Computed properties of W3NbB4 (Pmm2)

W3NbB4 was derived from W3CrB4 (Pmm2; itself a constructed crystal) by replacing Cr by Nb.

Method
The geometry is from r2SCAN (VASP, 520 eV cutoff) under symmetry constraints. Values from PBEsol (VASP) and the machine-learned potential PET-OMat-S follow a separate relaxation.

Computing times, on virtual CPUs of a shared Intel Xeon server
Method | k-points | One run
r2SCAN (VASP) | 12×12×4 | 4.8 min on 2 CPUs
PBEsol (VASP) | 12×12×4 | 2.8 min on 2 CPUs
r2SCAN-L (VASP) | 12×12×4 | 1.9 min on 4 CPUs
PET-OMat-S | n/a | under 1 s on 1 CPU
One run is the wall time to compute the 8-atom cell from scratch, at fixed geometry with those k-points, plus any analysis of its bands, orbitals and charges, which differs between methods.

The density of states is a broadened average over interpolated bands, and can be 20% or more from the value at the Fermi level itself.

Structure
The crystal is orthorhombic (Pmm2). Its primitive cell in POSCAR format:
W3NbB4
1.0
3.1023 0 0
0 3.1964 0
0 0 8.5534
B Nb W
4 1 3
Direct
0 0 0.2932
0 0.5 0.7846
0.5 0 0.4101
0.5 0.5 0.9064
0.5 0.5 0.2022
0 0 0.9874
0 0.5 0.4953
0.5 0 0.7019

Properties
Property | Method and value
Formation energy (eV/atom) | r2SCAN gives −0.492, PBEsol gives −0.536, PET-OMat-S gives −0.465
Volume per atom (Å³) | r2SCAN gives 10.60, PBEsol gives 10.49, PET-OMat-S gives 10.73
Bulk modulus (GPa) | PET-OMat-S gives 309
Density of states at E_F (states/eV per atom) | r2SCAN gives 0.34, PBEsol gives 0.35

It has no band gap in r2SCAN, and the states at the Fermi level are mainly W d and Nb d.

Stability
At 0 K, PET-OMat-S finds no imaginary vibration in a supercell of 32 atoms.